Relaxed structures: Pbam Pb3O4(110) on Fm-3m SrF2(111)

2 cells of Pb3O4(110) on 6 of SrF2(111), with [001] along [1-21]; the film is strained by +2.8% and +2.1% in the plane and −1.6% along its normal. The learned potential PET-MAD placed the film on the substrate, for up to three pairs of terminations. DFT then relaxed up to 6 Å on each side of the interface, with the rest of the substrate held and the rest of the film rigid, and the same atoms of each slab alone.

The interface (72 F, 64 O, 48 Pb and 36 Sr atoms), relaxed in r2SCAN+rVV10:
220
Lattice="0 7.0715 0 -12.2482 0 0 0 0 53.76" pbc="T T F"
F -12.244 0.002 6.515
F -8.161 0.002 6.515
F -4.078 0.002 6.515
F -10.203 3.538 6.515
F -6.12 3.538 6.515
F -2.037 3.538 6.515
Sr -10.205 1.178 7.331
Sr -6.122 1.178 7.331
Sr -2.039 1.178 7.331
Sr -12.246 4.714 7.331
Sr -8.163 4.714 7.331
Sr -4.081 4.714 7.331
F -12.244 2.357 8.169
F -8.162 2.357 8.169
F -4.079 2.357 8.169
F -10.203 5.893 8.169
F -6.12 5.893 8.169
F -2.038 5.893 8.169
F -10.205 1.18 9.808
F -6.123 1.18 9.808
F -2.04 1.18 9.808
F -12.247 4.716 9.808
F -8.164 4.716 9.808
F -4.081 4.716 9.808
Sr -8.168 2.357 10.647
Sr -4.085 2.357 10.647
Sr -0.002 2.357 10.647
Sr -10.209 5.893 10.647
Sr -6.126 5.893 10.647
Sr -2.043 5.893 10.647
F -8.165 0 11.484
F -4.083 0 11.484
F 0 0 11.484
F -10.207 3.536 11.484
F -6.124 3.536 11.484
F -2.041 3.536 11.484
F -8.165 2.357 13.15
F -4.083 2.357 13.15
F 0 2.357 13.15
F -10.207 5.893 13.15
F -6.124 5.893 13.15
F -2.041 5.893 13.15
Sr -8.165 0 13.984
Sr -4.083 0 13.984
Sr 0 0 13.984
Sr -10.207 3.536 13.984
Sr -6.124 3.536 13.984
Sr -2.041 3.536 13.984
F -10.207 1.179 14.817
F -6.124 1.179 14.817
F -2.041 1.179 14.817
F -8.165 4.714 14.817
F -4.083 4.714 14.817
F 0 4.714 14.817
F -8.165 0 16.484
F -4.083 0 16.484
F 0 0 16.484
F -10.207 3.536 16.484
F -6.124 3.536 16.484
F -2.041 3.536 16.484
Sr -10.207 1.179 17.317
Sr -6.124 1.179 17.317
Sr -2.041 1.179 17.317
Sr -8.165 4.714 17.317
Sr -4.083 4.714 17.317
Sr 0 4.714 17.317
F -8.165 2.357 18.151
F -4.083 2.357 18.151
F 0 2.357 18.151
F -10.207 5.893 18.151
F -6.124 5.893 18.151
F -2.041 5.893 18.151
F -10.207 1.179 19.817
F -6.124 1.179 19.817
F -2.041 1.179 19.817
F -8.165 4.714 19.817
F -4.083 4.714 19.817
F 0 4.714 19.817
Sr -0.014 2.364 20.634
Sr -10.187 5.905 20.647
Sr -2.043 5.872 20.63
Sr -8.159 2.34 20.652
Sr -4.081 2.371 20.656
Sr -6.139 5.905 20.661
F -0.015 0.001 21.45
F -8.161 0.001 21.543
F -4.069 0 21.474
F -10.203 3.534 21.457
F -2.037 3.526 21.512
F -6.141 3.556 21.499
F -8.177 2.341 23.148
F -4.074 2.398 23.124
F -0.001 2.356 23.12
F -2.033 5.827 23.118
F -10.247 5.909 23.117
F -6.106 5.948 23.167
Sr -4.023 0.006 23.906
Sr -10.201 3.537 23.88
Sr -0.021 7.058 23.87
Sr -6.197 3.613 23.97
Sr -8.131 0.042 24.136
Sr -2.068 3.5 24.052
F -8.265 4.758 24.64
F -2.014 1.128 24.681
F -5.991 1.281 24.69
F -10.25 1.16 24.8
F -12.238 4.656 24.821
F -4.131 4.713 24.837
O -7.033 0.35 26.955
O -6.727 3.879 26.971
Pb -5.433 1.992 27.211
Pb -11.513 2.381 27.186
Pb -11.477 5.905 27.208
Pb -5.344 5.629 27.328
O -1.66 2.425 27.469
O -1.634 5.933 27.48
O -9.353 2.248 28.429
O -9.345 5.708 28.452
O -11.899 0.644 28.625
O -11.887 4.16 28.617
Pb -8.008 0.404 28.797
Pb -1.838 0.622 28.784
Pb -7.941 3.94 28.777
Pb -1.835 4.157 28.801
O -3.981 0.581 29.133
O -3.999 4.16 29.072
O -6.609 2.15 29.221
O -6.61 5.692 29.252
O -1.979 2.361 30.235
O -1.96 5.885 30.249
Pb -10.489 2.225 30.561
Pb -4.317 2.384 30.595
Pb -10.482 5.713 30.575
O -8.968 0.454 30.704
O -8.921 3.982 30.72
Pb -4.274 5.908 30.663
O -2.888 0.501 32.461
O -2.888 4.037 32.461
Pb -7.493 2.256 32.599
Pb -7.493 5.791 32.599
Pb -1.335 2.28 32.66
Pb -1.335 5.816 32.66
O -9.916 2.273 32.955
O -9.916 5.809 32.955
O -5.277 2.257 33.94
O -5.277 5.793 33.94
O -7.894 0.504 34.1
O -7.894 4.04 34.1
Pb -10.044 0.502 34.349
Pb -10.044 4.037 34.349
Pb -3.92 0.5 34.351
Pb -3.92 4.035 34.351
O -12.196 0.497 34.594
O -12.196 4.033 34.594
O -2.559 2.279 34.764
O -2.559 5.814 34.764
O -10.174 2.269 35.743
O -10.174 5.805 35.743
Pb -6.507 2.257 36.042
Pb -6.507 5.793 36.042
Pb -0.347 2.277 36.099
Pb -0.347 5.813 36.099
O -4.953 0.499 36.243
O -4.953 4.034 36.243
O -11.194 0.501 37.98
O -11.194 4.037 37.98
Pb -3.551 2.256 38.118
Pb -3.551 5.791 38.118
Pb -9.641 2.28 38.18
Pb -9.641 5.816 38.18
O -5.974 2.273 38.474
O -5.974 5.809 38.474
O -1.335 2.257 39.46
O -1.335 5.793 39.46
O -3.953 0.504 39.62
O -3.953 4.04 39.62
Pb -12.226 0.5 39.871
Pb -6.102 0.502 39.869
Pb -12.226 4.035 39.871
Pb -6.102 4.037 39.869
O -8.254 0.497 40.114
O -8.254 4.033 40.114
O -10.866 2.279 40.283
O -10.866 5.814 40.283
O -6.232 2.269 41.262
O -6.232 5.805 41.262
Pb -8.653 2.277 41.619
Pb -2.566 2.257 41.562
Pb -8.653 5.813 41.619
Pb -2.566 5.793 41.562
O -1.012 0.499 41.763
O -1.012 4.034 41.763
O -7.195 0.494 43.503
O -7.195 4.03 43.503
Pb -11.853 2.248 43.637
Pb -5.642 2.263 43.641
Pb -11.853 5.784 43.637
Pb -5.642 5.799 43.641
O -1.967 2.254 43.99
O -1.967 5.79 43.99
O -9.557 2.264 45.004
O -9.557 5.8 45.004
O -12.184 0.484 45.156
O -12.184 4.02 45.156
Pb -8.162 0.496 45.415
Pb -2.098 0.488 45.437
Pb -8.162 4.032 45.415
Pb -2.098 4.024 45.437
O -4.316 0.489 45.652
O -4.316 4.025 45.652
O -6.79 2.264 45.774
O -6.79 5.8 45.774
O -2.321 2.256 46.736
O -2.321 5.792 46.736
Pb -10.687 2.267 47.007
Pb -10.687 5.802 47.007
Pb -4.69 2.258 47.066
Pb -4.69 5.794 47.066
O -9.251 0.495 47.225
O -9.251 4.031 47.225

The strained slab of Pbam Pb3O4(110) alone (64 O and 48 Pb atoms), relaxed in r2SCAN+rVV10:
112
Lattice="0 7.0715 0 -12.2482 0 0 0 0 33.6" pbc="T T F"
O -6.908 0.518 6.691
O -6.908 4.053 6.689
Pb -11.485 2.276 6.844
Pb -11.485 5.812 6.843
Pb -5.47 2.288 6.92
Pb -5.469 5.823 6.92
O -1.588 2.276 7.176
O -1.589 5.812 7.176
O -9.357 2.284 8.143
O -9.357 5.819 8.143
O -11.849 0.509 8.257
O -11.848 4.045 8.257
Pb -7.99 0.517 8.499
Pb -1.809 0.508 8.481
Pb -1.808 4.044 8.48
Pb -7.989 4.052 8.498
O -3.965 0.506 8.762
O -3.963 4.041 8.762
O -6.591 2.284 8.915
O -6.591 5.821 8.915
O -1.94 2.276 9.925
O -1.939 5.811 9.925
Pb -10.505 2.285 10.254
Pb -4.286 2.274 10.286
Pb -10.505 5.821 10.254
Pb -4.286 5.81 10.285
O -8.96 0.516 10.411
O -8.96 4.051 10.41
O -2.897 0.503 12.152
O -2.897 4.039 12.152
Pb -7.503 2.257 12.291
Pb -7.503 5.793 12.291
Pb -1.344 2.282 12.352
Pb -1.344 5.817 12.352
O -9.925 2.275 12.646
O -9.925 5.811 12.646
O -5.286 2.259 13.632
O -5.286 5.795 13.632
O -7.904 0.506 13.792
O -7.904 4.042 13.792
Pb -10.053 0.504 14.041
Pb -3.929 0.501 14.043
Pb -10.053 4.039 14.041
Pb -3.929 4.037 14.043
O -12.205 0.499 14.286
O -12.205 4.035 14.286
O -2.569 2.28 14.456
O -2.569 5.816 14.456
O -10.183 2.271 15.435
O -10.183 5.806 15.435
Pb -6.517 2.259 15.734
Pb -6.517 5.794 15.734
Pb -0.356 2.279 15.791
Pb -0.356 5.814 15.791
O -4.963 0.5 15.935
O -4.963 4.036 15.935
O -11.204 0.503 17.672
O -11.204 4.039 17.672
Pb -3.561 2.257 17.81
Pb -3.561 5.793 17.81
Pb -9.651 2.282 17.872
Pb -9.651 5.817 17.872
O -5.984 2.275 18.166
O -5.984 5.811 18.166
O -1.345 2.259 19.152
O -1.345 5.795 19.152
O -3.962 0.506 19.312
O -3.962 4.042 19.312
Pb -12.236 0.501 19.562
Pb -6.112 0.504 19.561
Pb -12.236 4.037 19.562
Pb -6.112 4.039 19.561
O -8.264 0.499 19.805
O -8.264 4.035 19.805
O -10.875 2.28 19.975
O -10.875 5.816 19.975
O -6.242 2.271 20.954
O -6.242 5.806 20.954
Pb -8.663 2.279 21.31
Pb -2.575 2.259 21.254
Pb -8.663 5.814 21.31
Pb -2.575 5.794 21.254
O -1.021 0.5 21.455
O -1.021 4.036 21.455
O -7.205 0.496 23.195
O -7.205 4.032 23.195
Pb -11.863 2.249 23.328
Pb -5.651 2.265 23.333
Pb -11.863 5.785 23.328
Pb -5.651 5.801 23.333
O -1.977 2.256 23.682
O -1.977 5.791 23.682
O -9.567 2.265 24.695
O -9.567 5.801 24.695
O -12.194 0.486 24.848
O -12.194 4.022 24.848
Pb -8.171 0.498 25.107
Pb -2.107 0.49 25.128
Pb -8.171 4.034 25.107
Pb -2.107 4.026 25.128
O -4.325 0.491 25.343
O -4.325 4.027 25.343
O -6.8 2.266 25.466
O -6.8 5.802 25.466
O -2.331 2.258 26.428
O -2.331 5.794 26.428
Pb -10.696 2.268 26.699
Pb -10.696 5.804 26.699
Pb -4.699 2.26 26.758
Pb -4.699 5.796 26.758
O -9.261 0.497 26.916
O -9.261 4.032 26.916
